Relaxed structures: amorphous SiO2/HfO2 with an oxide layer of 75% Ag and 25% Sm

Each slab has the added oxide between SiO2 below and HfO2 above. Learned potentials melted, quenched and relaxed it. DFT then relaxed only its middle, for up to 12 steps.

A slab (Ag6Hf24O102Si24Sm2), relaxed in r2SCAN:
158
Lattice="10.5 0 0 0 10.5 0 0 0 29" pbc="T T F"
O 6.747 2.186 5.443
O 5.884 4.93 5.357
O 7.482 9.965 5.509
O 4.007 6.961 5.642
O 6.456 7.503 5.655
O 4.28 2.982 5.806
O 2.08 8.963 5.85
O 2.395 1.121 5.925
Si 5.82 3.424 6.013
O 1.711 3.65 6.009
O 1.597 6.34 5.979
Si 5.43 6.338 6.085
Si 7.099 0.85 6.31
Si 2.645 7.499 6.331
Si 7.484 8.54 6.321
Si 2.865 2.581 6.446
O 9.919 5.189 6.429
O 8.898 7.745 6.368
Si 1.023 4.974 6.62
Si 1.762 10.338 6.68
O 0.201 0.15 7.009
O 5.765 0.5 7.209
O 8.332 1.097 7.33
Si 9.241 6.435 7.258
O 6.34 3.605 7.554
O 5.428 6.012 7.7
O 7.943 5.783 7.949
O 2.886 7.628 7.936
O 7.07 8.876 7.869
O 3.097 2.569 8.046
Si 9.657 0.679 8.14
O 2.472 10.2 8.124
O 1.308 4.886 8.222
Si 6.574 5.019 8.337
O 10.321 6.966 8.379
Si 6.027 9.979 8.46
O 10.076 2.051 8.934
Si 3.154 8.936 8.858
O 4.735 9.194 8.988
Si 0.542 5.829 9.3
O 9.456 10.06 9.316
Si 3.112 2.537 9.632
O 6.659 0.241 9.692
O 6.553 4.899 9.946
O 9.796 5.153 10.072
O 1.665 2.853 10.235
O 3.66 1.141 10.287
O 3.98 3.728 10.32
O 2.625 8.728 10.344
Si 0.181 2.331 10.432
O 1.645 6.179 10.415
O 6.71 2.503 10.891
Si 9.579 10.211 10.937
Si 6.78 0.926 11.125
O 0.203 0.885 11.215
Si 6.676 4.04 11.33
O 10.008 3.321 11.519
O 8.263 0.478 11.6
Si 9.425 5.078 11.676
Ag 6.596 7.208 11.666
Si 3.237 8.565 11.838
O 9.875 8.964 11.841
Si 3.956 0.889 11.888
Si 3.925 3.85 11.951
Si 1.741 6.046 12.021
O 8.682 6.578 11.95
O 4.705 8.05 12.034
O 5.534 0.515 12.077
O 8.012 4.336 12.161
O 5.421 4.359 12.322
O 2.819 4.904 12.469
O 3.108 10.118 12.464
O 3.655 2.351 12.581
O 0.282 5.562 12.612
O 2.218 7.494 12.559
Sm 9.684 1.986 13.443
Hf 9.093 7.911 13.394
O 7.379 8.891 13.829
O 7.669 1.588 14.179
O 1.261 1.15 14.408
O 0.326 7.899 14.408
Ag 4.893 8.366 14.39
O 9.598 10.233 14.67
O 10.41 3.637 14.759
O 8.575 6.566 14.95
Hf 1.164 9.679 15.007
Hf 7.659 10.346 15.129
Ag 6.948 3.137 15.344
O 3.023 8.953 15.503
Sm 0.233 5.866 15.58
Hf 1.242 2.563 15.865
O 6.536 0.585 16.644
Ag 4.728 1.546 16.563
O 1.724 4.475 16.617
Ag 4.151 5.338 16.612
Hf 7.799 7.055 16.691
O 8.02 8.988 16.759
O 2.91 2.268 16.911
O 6.337 4.24 16.938
O 1.168 10.13 16.933
O 5.864 7.058 16.979
O 1.257 7.293 17.061
O 0.271 2.194 17.497
Hf 2.794 8.674 17.527
O 9.369 6.383 17.745
O 4.545 9.341 18.247
O 3.473 7.017 18.392
Hf 7.139 0.03 18.455
Hf 2.146 3.611 18.482
O 9.042 0.256 18.555
Hf 0.439 0.467 18.666
O 4.024 3.953 18.703
Hf 5.964 3.785 18.785
Hf 0.433 6.997 18.835
Hf 5.332 7.412 18.9
Ag 3.983 0.809 19.175
O 1.333 8.947 19.223
O 6.67 1.887 19.276
O 1.363 5.345 19.327
O 1.799 1.823 19.444
O 6.512 5.611 19.362
O 6.846 8.78 19.383
O 0.183 0.192 21.025
O 5.435 0.19 21.027
O 0.179 3.68 21.035
O 5.43 3.679 21.029
O 0.182 7.178 21.025
O 5.433 7.18 21.023
O 2.708 0.183 21.216
O 7.958 0.186 21.223
O 2.704 3.679 21.229
O 7.955 3.683 21.232
O 2.704 7.176 21.213
O 7.955 7.184 21.22
Hf 1.588 1.93 21.515
Hf 6.84 1.933 21.517
Hf 1.587 5.427 21.514
Hf 6.84 5.432 21.512
Hf 1.592 8.93 21.502
Hf 6.842 8.934 21.51
Hf 4.174 0.179 22.607
Hf 9.427 0.183 22.61
Hf 4.175 3.677 22.612
Hf 9.424 3.682 22.618
Hf 4.173 7.177 22.602
Hf 9.424 7.183 22.607
O 0.216 1.929 22.989
O 3.024 1.925 23.041
O 5.464 1.931 22.986
O 8.276 1.932 23.046
O 0.214 5.434 22.986
O 3.025 5.432 23.038
O 5.463 5.431 22.979
O 8.274 5.438 23.04
O 0.215 8.934 22.969
O 3.025 8.927 23.027
O 5.463 8.931 22.974
O 8.277 8.933 23.038

A slab (Ag6Hf24O102Si24Sm2), relaxed in r2SCAN:
158
Lattice="10.5 0 0 0 10.5 0 0 0 29" pbc="T T F"
O 0.84 8.941 5.383
O 9.098 7.178 5.625
O 3.725 9.862 5.646
O 5.346 7.885 5.702
O 6.382 10.398 5.837
O 1.665 0.791 5.949
O 8.989 4.465 5.887
O 8.192 1.866 6.042
O 2.261 3.598 6.114
O 4.191 5.452 6.078
O 6.791 5.821 6.103
Si 2.143 9.735 6.087
Si 9.937 8.491 6.162
Si 5.168 9.394 6.269
O 8.937 9.77 6.251
Si 8.383 5.905 6.372
Si 5.375 6.476 6.5
Si 7.77 0.373 6.55
Si 1.586 2.216 6.712
Si 9.028 3.075 6.739
O 0.037 2.566 6.918
Si 2.922 4.879 6.906
O 1.899 6.135 7.145
O 2.336 8.826 7.448
O 10.449 7.977 7.616
Si 1.474 7.513 7.925
O 5.347 9.317 7.898
O 8.534 5.994 7.997
O 7.542 0.557 8.146
O 2.355 1.893 8.098
O 5.153 6.781 8.097
O 8.458 3.424 8.237
O 3.437 4.273 8.337
Si 5.214 8.133 9.013
Si 8.52 4.809 9.107
Si 2.932 2.97 9.152
O 1.711 7.318 9.471
Si 7.202 10.198 9.529
O 6.723 8.601 9.622
O 9.96 4.682 9.83
O 4.157 2.383 10.015
O 1.744 3.378 10.149
O 4.141 8.226 10.147
O 6.005 0.558 10.19
O 7.349 4.982 10.269
O 8.535 10.363 10.436
O 10.011 2.101 10.528
Ag 4.625 5.229 10.504
Si 0.243 3.532 10.683
Si 4.77 1.209 10.953
Si 1.853 6.955 11.044
O 3.655 0.079 11.277
Si 9.214 0.969 11.397
O 2.78 5.756 11.405
O 0.303 6.753 11.498
Si 3.803 8.992 11.564
Si 7.217 5.25 11.92
O 2.344 8.35 11.864
O 8.059 1.838 12.204
O 0.186 4.104 12.217
O 6.126 6.409 12.24
O 5.304 1.819 12.348
O 8.634 5.688 12.477
O 10.116 0.401 12.572
Si 10.24 5.664 12.55
O 5.02 8.718 12.572
O 6.677 3.944 12.698
Si 6.719 2.335 12.983
Ag 0.615 8.988 13.338
Si 5.777 7.532 13.427
O 0.19 6.211 13.965
O 7.182 7.949 14.128
O 6.866 1.827 14.49
Sm 9.638 1.752 14.452
O 4.791 7.109 14.624
O 1.48 1.76 14.71
Ag 4.368 1.783 14.932
O 3.69 10.12 15.104
O 10.244 3.798 15.359
O 10.493 10.306 15.351
O 2.408 5.04 15.584
Hf 0.993 6.491 15.703
O 2.036 8.138 15.678
Hf 1.64 3.238 15.982
O 9.718 7.847 16.024
Hf 2.076 0.087 16.097
Hf 7.545 7.909 16.096
Hf 4.07 8.234 16.215
Ag 4.406 4.512 16.27
O 8.593 2.098 16.647
O 5.948 9.02 16.557
Si 9.95 9.371 16.581
Sm 6.708 0.901 16.842
O 8.402 9.712 16.922
O 7.229 6.207 16.993
O 2.555 1.804 17.089
O 5.522 2.838 17.13
Hf 9.362 3.799 17.225
O 0.188 5.687 17.357
O 4.086 6.679 17.514
O 3.185 9.6 17.62
O 0.621 9.65 17.638
O 0.541 2.987 17.726
O 3.45 4.142 19.027
O 8.771 4.636 18.953
Hf 7.288 6.096 19.044
Hf 5.111 2.769 19.075
O 8.79 7.299 19.146
Ag 5.228 9.646 19.061
O 6.441 1.167 19.195
Hf 1.993 2.624 19.256
Hf 10.375 6.119 19.294
Hf 1.988 9.458 19.284
O 3.662 1.485 19.435
Hf 4.059 6.284 19.488
O 5.921 4.593 19.731
O 5.871 7.393 19.674
Ag 8.743 0.64 19.782
O 0.994 0.828 19.777
O 0.827 7.851 19.751
O 3.36 8.043 19.758
O 0.888 4.404 19.862
O 2.24 2.626 21.418
O 7.489 2.637 21.409
O 2.242 6.132 21.416
O 7.492 6.123 21.409
O 2.239 9.628 21.417
O 7.487 9.625 21.409
O 4.963 2.63 21.604
O 10.215 2.63 21.604
O 4.966 6.129 21.602
O 10.218 6.131 21.609
O 4.961 9.63 21.605
O 10.213 9.63 21.603
Hf 0.832 0.88 21.9
Hf 6.078 0.88 21.892
Hf 0.835 4.38 21.9
Hf 6.086 4.38 21.895
Hf 0.834 7.881 21.902
Hf 6.081 7.88 21.892
Hf 3.5 2.628 23
Hf 8.747 2.629 22.993
Hf 3.502 6.128 22.998
Hf 8.747 6.127 22.995
Hf 3.497 9.628 23
Hf 8.745 9.628 22.992
O 2.206 0.878 23.371
O 4.649 0.879 23.424
O 7.455 0.881 23.358
O 9.896 0.879 23.422
O 2.211 4.381 23.37
O 4.653 4.379 23.422
O 7.458 4.381 23.37
O 9.9 4.378 23.424
O 2.209 7.881 23.373
O 4.651 7.878 23.421
O 7.457 7.877 23.361
O 9.897 7.881 23.425

A slab (Ag6Hf24O102Si24Sm2), relaxed in r2SCAN:
158
Lattice="10.5 0 0 0 10.5 0 0 0 29" pbc="T T F"
O 9.739 0.756 5.418
O 1.187 9.284 5.548
O 9.006 8.667 5.746
O 8.738 3.546 5.845
O 8.251 6.157 5.829
Si 10.173 9.781 6.004
O 3.973 8.956 6.147
O 2.245 6.961 6.205
O 6.047 0.08 6.263
Si 9.345 2.083 6.329
O 5.645 2.652 6.354
O 3.972 4.904 6.354
O 6.487 8.022 6.416
Si 2.411 8.58 6.419
Si 8.047 7.609 6.543
Si 8.325 4.835 6.766
Si 5.438 9.182 6.822
O 3.032 2.526 6.872
O 0.265 2.458 6.995
Si 4.377 3.445 6.986
Si 6.451 1.424 7.066
Si 2.793 5.747 7.133
O 8.058 1.578 7.189
Si 1.647 2.975 7.627
O 1.712 4.614 7.605
O 6.914 4.845 7.613
O 10.213 9.863 7.625
O 9.506 5.06 7.879
O 2.159 9.079 7.955
O 8.411 7.379 8.152
O 3.34 6.514 8.445
O 4.755 3.789 8.546
O 0.404 7.352 8.548
O 5.422 9.258 8.465
O 5.941 1.275 8.599
Si 0.667 8.96 8.569
Si 9.608 6.411 8.777
Si 6.05 4.673 8.994
O 1.731 2.239 9.056
O 5.474 5.995 9.711
Si 3.921 6.453 9.949
Si 5.199 8.986 10.023
Si 5.332 1.373 10.101
O 7.004 3.98 10.095
O 0.679 9.507 10.073
O 9.511 6.097 10.328
O 4.031 2.322 10.429
O 3.94 8.035 10.377
Si 2.423 2.305 10.526
O 4.807 10.438 10.61
O 6.456 8.363 10.788
Ag 1.007 5.823 10.99
O 8.731 9.419 10.98
O 3.152 5.616 11.061
O 10.026 1.124 11.2
O 6.509 1.738 11.18
O 1.339 3.318 11.324
Si 10.2 9.992 11.279
O 2.026 1.133 11.643
Si 6.962 3.29 11.561
Si 7.529 8.864 11.886
Si 0.621 1.984 12.03
O 8.474 3.427 12.225
Ag 2.663 9.219 12.178
Ag 8.469 5.728 12.3
O 5.862 3.684 12.633
O 0.321 9.504 12.678
O 8.001 7.711 12.949
O 6.871 9.864 12.975
Ag 2.93 6.333 13.119
O 10.47 2.276 13.463
Ag 5.646 5.631 13.464
Sm 5.591 1.314 13.669
Si 8.907 2.79 13.726
O 4.01 10.125 13.658
O 7.782 1.781 14.153
O 5.267 7.585 14.329
Hf 7.029 8.563 14.616
O 9.14 4.04 14.799
Sm 0.52 8.982 14.865
O 4.339 2.515 14.952
O 2.341 7.432 14.999
Hf 3.905 8.886 15.133
O 2.833 4.771 15.157
O 8.778 9.329 15.528
Si 4.085 3.865 15.739
O 5.82 9.835 15.71
O 5.445 4.782 15.839
O 2.226 10.013 15.826
O 10.458 7.013 16.035
O 7.4 7.052 16.009
O 9.637 1.987 16.345
Hf 1.634 5.889 16.336
Si 9.351 3.58 16.356
O 0.176 4.225 17.118
Hf 8.959 7.796 17.144
O 7.929 3.816 17.201
Hf 6.662 5.588 17.198
Hf 8.961 0.333 17.285
O 3.635 3.586 17.278
O 4.015 8.806 17.301
O 0.075 9.577 17.46
O 6.998 1.181 17.78
Hf 5.761 10.02 17.817
Hf 2.211 10.146 17.827
O 2.438 6.542 17.921
O 7.784 9.264 17.971
O 4.164 0.755 18.219
O 8.355 6.285 18.216
O 1.725 1.478 18.415
O 5.339 6.313 18.384
Hf 3.735 2.591 18.906
O 9.325 1.392 18.955
Hf 7.551 2.669 19
Hf 0.383 2.863 18.953
Hf 3.91 7.563 18.965
O 5.67 3.383 19.344
O 2.333 8.983 19.434
O 2.099 3.752 19.534
O 9.16 3.851 19.54
O 5.433 8.989 19.468
Ag 9.798 6.592 19.659
O 0.377 2.474 21.116
O 3.902 2.475 21.118
O 7.39 2.473 21.121
O 0.392 7.725 21.114
O 3.911 7.727 21.111
O 7.401 7.724 21.116
O 0.394 5 21.314
O 3.899 5.002 21.314
O 7.395 5.003 21.32
O 0.392 10.253 21.307
O 3.897 10.254 21.305
O 7.395 10.254 21.314
Hf 2.144 3.894 21.598
Hf 5.647 3.889 21.607
Hf 9.141 3.888 21.604
Hf 2.146 9.144 21.591
Hf 5.648 9.139 21.595
Hf 9.143 9.139 21.597
Hf 0.389 1.226 22.699
Hf 3.894 1.225 22.699
Hf 7.391 1.226 22.706
Hf 0.398 6.478 22.7
Hf 3.902 6.48 22.699
Hf 7.4 6.48 22.706
O 2.142 0.085 23.117
O 5.639 0.079 23.122
O 9.144 0.08 23.124
O 2.136 2.524 23.066
O 5.641 2.522 23.084
O 9.135 2.523 23.082
O 2.148 5.338 23.123
O 5.647 5.334 23.131
O 9.15 5.332 23.128
O 2.152 7.778 23.063
O 5.652 7.776 23.074
O 9.148 7.775 23.077

A slab (Ag6Hf24O102Si24Sm2), relaxed in r2SCAN:
158
Lattice="10.5 0 0 0 10.5 0 0 0 29" pbc="T T F"
O 8.508 2.124 5.488
O 2.84 7.321 5.538
O 8 7.351 5.498
O 0.157 7.94 5.455
O 0.565 1.267 5.642
O 5.884 2.443 5.727
O 5.411 6.386 5.703
O 2.162 9.77 5.652
O 3.276 1.653 5.859
O 7.429 4.682 5.856
O 9.048 9.944 5.853
Si 1.643 8.293 6.035
Si 9.534 1 6.121
Si 9.2 8.319 6.104
Si 7.337 3.072 6.161
Si 6.974 6.236 6.174
Si 1.981 0.748 6.267
Si 3.934 6.487 6.397
O 3.195 5.057 6.622
Si 4.66 1.943 6.677
O 4.979 0.571 7.493
O 1.437 8.235 7.632
O 9.583 1.3 7.724
O 9.196 7.953 7.707
O 7.467 2.858 7.769
O 4.41 3.12 7.766
O 7.012 6.582 7.776
O 4.149 7.168 7.839
O 1.915 0.639 7.913
Si 3.121 4.091 7.91
O 1.792 3.168 8.042
O 7.395 0.229 8.339
Si 8.22 1.629 8.527
Si 5.835 0.018 8.746
Si 8.152 7.243 8.736
Si 1.863 1.843 9.005
O 5.599 8.977 8.955
Si 1.657 8.305 9.215
O 8.892 5.872 9.257
Si 4.532 7.803 9.274
O 2.953 4.873 9.352
O 1.212 6.824 9.659
O 3.168 8.6 9.702
O 3.212 1.601 9.853
O 7.899 8.14 10.049
O 5.628 0.894 10.122
O 0.731 1.866 10.139
O 8.461 1.935 10.055
O 0.747 9.31 10.098
Si 1.79 5.492 10.317
O 5.051 6.817 10.383
O 0.385 4.675 10.587
Si 9.404 5.356 10.687
Si 4.464 1.708 10.84
Ag 6.131 5.026 10.864
O 8.334 4.238 11.225
O 4.443 3.311 11.309
Si 8.386 2.612 11.508
Si 8.403 8.011 11.604
O 9.278 6.615 11.703
Si 0.563 9.344 11.717
Si 0.768 1.833 11.765
O 2.431 5.82 11.763
O 9.476 9.175 12
O 1.02 0.306 12.262
O 7.092 2.154 12.297
O 9.811 2.327 12.272
O 4.066 1.283 12.414
O 1.938 2.793 12.389
O 1.436 8.204 12.482
O 7.189 8.057 12.642
Si 3.541 2.909 12.676
Ag 5.075 7.261 12.672
Si 1.956 6.752 13.021
O 0.783 5.971 13.819
O 3.967 3.654 13.996
O 3.263 6.828 13.98
Ag 7.593 2.254 14.272
Ag 5.098 0.95 14.351
Ag 7.998 7.068 14.375
O 8.66 4.947 14.521
Hf 0.072 5.136 15.456
Sm 3.379 5.182 15.549
O 1.496 3.763 15.592
Hf 7.424 4.741 16.039
O 8.43 2.885 16.06
O 1.404 6.373 16.348
O 5.361 1.166 16.389
O 5.677 5.931 16.398
O 8.768 6.078 16.737
Sm 1.687 2.477 17.43
O 10.479 8.567 17.461
O 3.844 3.533 17.679
O 10.288 3.886 17.704
O 3.641 8.634 17.679
O 10.424 1.164 17.757
O 6.853 3.6 17.811
Hf 8.806 2.235 17.878
Hf 1.698 7.639 17.889
O 7.02 8.219 17.91
Hf 5.162 7.239 17.957
Hf 5.207 1.891 18.077
O 3.277 6.16 18.192
Hf 9.039 7.484 18.239
O 7.502 0.835 18.415
O 3.17 1.003 18.395
O 0.399 6.52 18.957
O 5.481 5.821 19.344
Hf 3.682 4.58 19.36
O 8.534 5.824 19.441
Hf 6.943 9.693 19.41
Hf 3.588 9.832 19.382
Ag 0.152 10.363 19.427
O 5.314 0.443 19.549
Hf 7.005 4.559 19.546
Hf 10.368 4.714 19.474
O 1.776 3.731 19.694
O 8.761 3.24 19.846
O 5.219 8.456 19.827
O 1.965 8.624 19.821
O 5.262 3.296 19.94
O 8.67 8.651 19.908
O 0.016 4.498 21.56
O 3.517 4.497 21.565
O 7.015 4.503 21.562
O 0.013 9.748 21.561
O 3.518 9.745 21.564
O 7.016 9.752 21.56
O 0.016 1.971 21.756
O 3.515 1.968 21.756
O 7.015 1.976 21.755
O 0.016 7.22 21.751
O 3.515 7.218 21.758
O 7.015 7.226 21.761
Hf 1.767 3.085 22.046
Hf 5.265 3.088 22.046
Hf 8.766 3.089 22.043
Hf 1.766 8.334 22.043
Hf 5.264 8.337 22.048
Hf 8.766 8.339 22.044
Hf 0.014 0.5 23.146
Hf 3.515 0.498 23.148
Hf 7.015 0.502 23.145
Hf 3.515 5.748 23.149
Hf 0.015 5.751 23.143
Hf 7.015 5.752 23.149
O 1.765 4.455 23.517
O 5.266 4.456 23.521
O 8.766 4.457 23.517
O 1.764 9.704 23.515
O 5.267 9.706 23.521
O 8.766 9.707 23.519
O 1.765 1.646 23.575
O 5.265 1.648 23.572
O 8.764 1.649 23.57
O 1.762 6.897 23.572
O 5.263 6.898 23.576
O 8.768 6.899 23.571

A slab (Ag6Hf24O102Si24Sm2), relaxed in r2SCAN:
158
Lattice="10.5 0 0 0 10.5 0 0 0 29" pbc="T T F"
O 2.934 7.616 5.17
O 2.021 5.082 5.324
O 2.283 10.496 5.538
O 10.009 3.853 5.689
O 4.697 5.555 5.728
O 1.854 2.555 5.943
O 7.084 4.106 5.944
Si 3.159 6.142 5.854
Si 1.091 3.98 6.122
Si 2.674 8.983 6.052
O 6.705 0.15 6.302
Si 2.622 1.268 6.522
O 4.266 1.364 6.51
Si 8.585 3.684 6.535
O 9.384 10.019 6.499
Si 6.032 5.204 6.618
O 4.204 9.258 6.629
Si 5.177 0.056 6.909
O 8.49 2.088 6.879
O 6.965 6.523 6.872
O 1.292 8.655 6.883
Si 8.154 0.487 7.03
O 9.471 7.399 7.102
Si 10.236 8.835 7.295
O 2.877 6.383 7.441
O 1.141 4.42 7.688
O 8.774 4.814 7.716
Si 8.352 6.4 7.734
O 2.164 1.002 8.082
O 5.543 4.683 8.092
Si 2.068 5.465 8.504
O 5.476 10.496 8.472
O 8.065 0.122 8.608
O 10.206 9.215 8.875
O 10.309 1.264 9.169
O 3.252 4.538 9.166
O 8.081 6.806 9.277
Si 1.39 1.431 9.418
Ag 6.503 2.033 9.399
Si 9.421 10.477 9.512
Si 4.816 4.749 9.572
O 1.28 6.225 9.676
O 4.046 8.591 9.941
Si 5.262 9.638 9.878
O 1.454 2.916 10.024
O 6.573 8.713 10.195
O 2.078 0.401 10.448
O 5.559 3.637 10.442
O 4.769 6.195 10.353
Si 7.502 7.404 10.658
O 4.806 0.301 10.945
O 9.056 0.019 11.057
Si 4.201 7.487 11.168
Si 1.523 6.199 11.305
Si 3.296 0.7 11.491
Si 2.006 3.221 11.517
O 6.993 6.171 11.597
O 8.598 8.092 11.615
O 3.329 2.316 11.715
O 2.243 4.783 11.736
O 2.686 7.284 11.7
Ag 7.057 2.843 12.024
O 0.311 6.584 12.204
Si 8.669 9.541 12.303
O 5.062 8.009 12.439
O 0.892 2.707 12.563
O 2.783 10.442 12.795
O 7.281 10.014 13.041
Si 7.108 5.643 13.137
O 8.84 2.04 13.189
O 8.626 5.104 13.338
O 9.706 9.599 13.529
O 6.05 4.471 13.582
Si 10.28 2.555 13.691
Ag 4.046 5.563 13.922
Sm 0.928 7.928 13.899
O 6.979 6.884 14.214
Hf 6.012 8.745 14.168
O 4.274 2.085 14.37
Hf 2.994 0.548 14.673
O 0.186 1.35 14.731
O 10.322 3.815 14.736
Hf 8.492 0.571 14.778
Si 9.359 5.147 14.8
O 2.726 6.976 14.857
O 4.465 9.752 14.865
O 10.27 6.426 15.137
O 7.169 1.935 15.313
Hf 5.588 3.052 15.36
O 1.923 9.461 15.442
O 7.329 9.603 15.604
O 8.209 4.975 15.931
O 5.421 7.751 15.98
O 5.301 4.904 16.215
Hf 3.454 8.307 16.23
O 2.434 1.687 16.3
Hf 6.771 6.307 16.398
O 9.247 0.474 16.708
Ag 1.256 5.517 16.664
Hf 0.517 1.673 16.777
O 4.754 2.553 17.3
O 8.155 7.607 17.384
O 3.085 6.714 17.63
Hf 7.953 9.522 17.615
O 3.752 9.778 17.62
O 0.641 3.395 17.765
O 1.311 0.526 18.178
Hf 3.495 1.126 18.171
Sm 4.426 4.577 18.307
O 6.183 6.027 18.345
Ag 9.458 6.338 18.566
O 6.499 9.348 19.092
O 9.099 9.831 19.2
O 0.811 8.269 19.256
Hf 2.249 7.012 19.426
O 2.567 5.027 19.727
Hf 0.427 10.173 19.71
O 4.738 1.002 19.826
O 2.587 2.167 19.751
Hf 0.868 3.399 19.784
Hf 5.972 7.422 19.757
O 3.841 8.057 19.977
O 9.993 4.935 20.085
O 10.291 1.75 20.234
O 7.343 1.787 20.745
Ag 6.385 3.733 20.733
Hf 6.198 0.109 20.783
O 5.151 5.815 20.779
O 7.682 7.022 21.069
O 5.73 8.437 21.499
O 2.203 10.246 21.498
O 1.838 3.601 21.623
O 2.057 6.861 21.638
O 10.214 10.221 21.621
Hf 3.415 1.609 21.76
Hf 9.02 1.466 21.912
O 4.463 3.428 21.913
Hf 3.357 5.222 21.937
Hf 9.053 5.289 21.878
O 10.1 7.079 21.875
Hf 3.646 8.646 21.946
O 9.709 3.385 22.117
O 4.641 0.07 22.184
Hf 8.716 8.589 22.283
O 7.713 10.382 22.281
O 7.144 4.802 22.657
Hf 6.271 6.666 22.736
O 4.276 6.812 22.998
Hf 1.022 10.319 23.211
Hf 0.846 3.434 23.317
Hf 0.96 6.972 23.336
O 2.234 1.651 23.423
O 10.23 1.469 23.605
O 2.226 5.076 23.646
O 2.315 8.697 23.576
O 10.25 5.26 23.658
O 7.546 7.792 23.688
O 10.288 8.729 23.761

A slab (Ag6Hf24O102Si24Sm2), relaxed in r2SCAN:
158
Lattice="10.5 0 0 0 10.5 0 0 0 29" pbc="T T F"
O 0.076 7.246 5.277
O 2.615 6.814 5.453
O 7.717 6.801 5.806
O 5.443 2.107 5.943
O 3.907 4.44 5.857
O 1.752 9.341 5.918
O 6.523 4.466 5.994
Si 1.427 7.761 6.028
O 3.986 0.092 6.103
O 5.176 6.732 6.095
Si 9.23 7.217 6.206
Si 3.738 6.014 6.285
O 6.92 10.473 6.289
Si 5.208 3.607 6.42
O 9.103 8.836 6.391
Si 5.449 0.635 6.623
Si 6.545 5.991 6.562
Si 2.524 10.424 6.85
O 1.488 1.186 7.076
Si 8.323 10.082 7.059
O 9.539 5.99 7.25
O 9.348 0.839 7.261
O 10.342 3.313 7.29
O 1.266 7.563 7.645
Si 0.108 1.765 7.771
O 3.376 6.123 7.87
O 5.057 3.62 8.037
Si 10.142 4.735 8.07
O 5.37 0.556 8.242
O 6.45 5.825 8.213
O 2.964 9.984 8.369
O 7.96 9.428 8.486
Si 2.001 6.512 8.641
O 1.083 5.178 8.681
Si 5.653 4.68 9.1
Si 4.172 0.146 9.248
O 0.338 1.532 9.377
Ag 7.866 1.735 9.387
O 9.253 4.301 9.379
O 6.611 3.647 9.921
O 3.733 1.587 10.048
Si 8.345 9.226 10.037
O 2.159 7.142 10.073
O 4.664 5.279 10.216
O 9.142 7.834 10.178
O 0.953 9.493 10.226
O 9.162 0.063 10.573
Si 0.285 0.402 10.62
Ag 2.242 3.259 10.654
O 4.675 10.043 10.651
O 6.994 9.152 10.843
Si 9.429 4.208 11.043
Si 1.583 8.252 11.137
Si 4.481 0.985 11.465
Si 6.655 3.216 11.517
O 0.36 3.792 11.538
O 8.277 3.132 11.641
O 8.97 5.642 11.631
O 5.896 1.782 11.671
Si 9.342 7.2 11.692
Si 5.002 5.652 11.81
O 5.978 6.926 11.777
O 0.898 0.947 12.008
O 0.388 7.522 12.006
O 2.724 8.8 12.024
Si 6.726 8.321 12.231
O 5.877 4.347 12.344
O 3.479 1.116 12.686
O 3.691 5.9 12.662
O 8.268 7.9 12.681
O 5.827 9.155 13.189
Si 1.943 1.015 13.345
Ag 2.622 4.242 13.434
Sm 3.877 8.144 13.789
Ag 10.203 3.603 13.922
O 1.713 2.414 14.167
O 1.821 10.245 14.305
Ag 6.852 5.439 14.859
O 8.388 3.939 15.042
O 5.235 6.829 15.062
O 6.807 1.058 15.195
O 4.492 9.746 15.397
O 2.409 7.76 15.665
Si 5.832 0.006 15.984
Hf 8.044 2.323 16.235
O 1.451 4.823 16.252
Hf 2.299 9.814 16.284
Ag 9.286 5.57 16.42
O 2.799 1.137 16.564
O 10.145 2.225 16.588
Hf 1.738 2.848 16.631
O 6.657 9.175 16.639
Hf 5.165 7.663 16.839
Hf 1.913 6.516 17.122
O 3.645 3.464 17.319
O 5.555 0.713 17.415
O 6.519 6.171 17.377
O 7.109 3.569 17.503
O 10.496 7.082 17.509
O 0.643 9.863 17.549
O 8.225 0.886 17.709
O 3.881 6.217 17.717
O 3.645 9 17.654
Hf 5.177 4.503 17.955
O 1.466 2.322 18.513
Hf 10.192 1.309 18.555
Hf 7.039 9.974 18.578
O 8.421 8.28 18.736
Sm 3.858 1.465 18.821
Hf 0.02 8.546 18.919
O 5.684 8.118 19.004
O 1.89 7.515 19.118
Hf 7.273 6.717 19.187
O 5.464 2.967 19.316
O 9.193 2.629 19.521
Hf 7.463 3.403 19.591
O 8.564 5.223 19.62
Hf 3.583 8.526 19.583
O 5.785 5.349 19.741
O 2.398 10.169 19.743
O 9.412 10.282 19.697
O 5.538 0.032 19.799
O 0.349 6.759 21.343
O 3.832 6.76 21.344
O 7.342 6.753 21.34
O 0.345 1.512 21.362
O 3.836 1.511 21.361
O 7.342 1.507 21.359
O 7.343 4.225 21.545
O 0.347 9.483 21.544
O 3.842 9.484 21.544
O 7.344 9.48 21.538
O 0.344 4.229 21.554
O 3.844 4.23 21.555
Hf 2.094 0.103 21.842
Hf 5.594 0.097 21.837
Hf 9.095 0.097 21.837
Hf 2.093 5.347 21.833
Hf 5.594 5.341 21.828
Hf 9.094 5.34 21.828
Hf 0.344 2.76 22.949
Hf 3.844 2.76 22.948
Hf 7.344 2.758 22.945
Hf 0.346 8.007 22.929
Hf 3.842 8.008 22.93
Hf 7.344 8.006 22.924
O 2.093 1.464 23.324
O 5.594 1.462 23.314
O 9.094 1.46 23.317
O 2.092 6.714 23.308
O 5.592 6.713 23.295
O 9.095 6.71 23.296
O 2.094 3.909 23.367
O 5.597 3.906 23.367
O 9.09 3.905 23.366
O 2.094 9.157 23.361
O 5.596 9.153 23.356
O 9.092 9.15 23.354
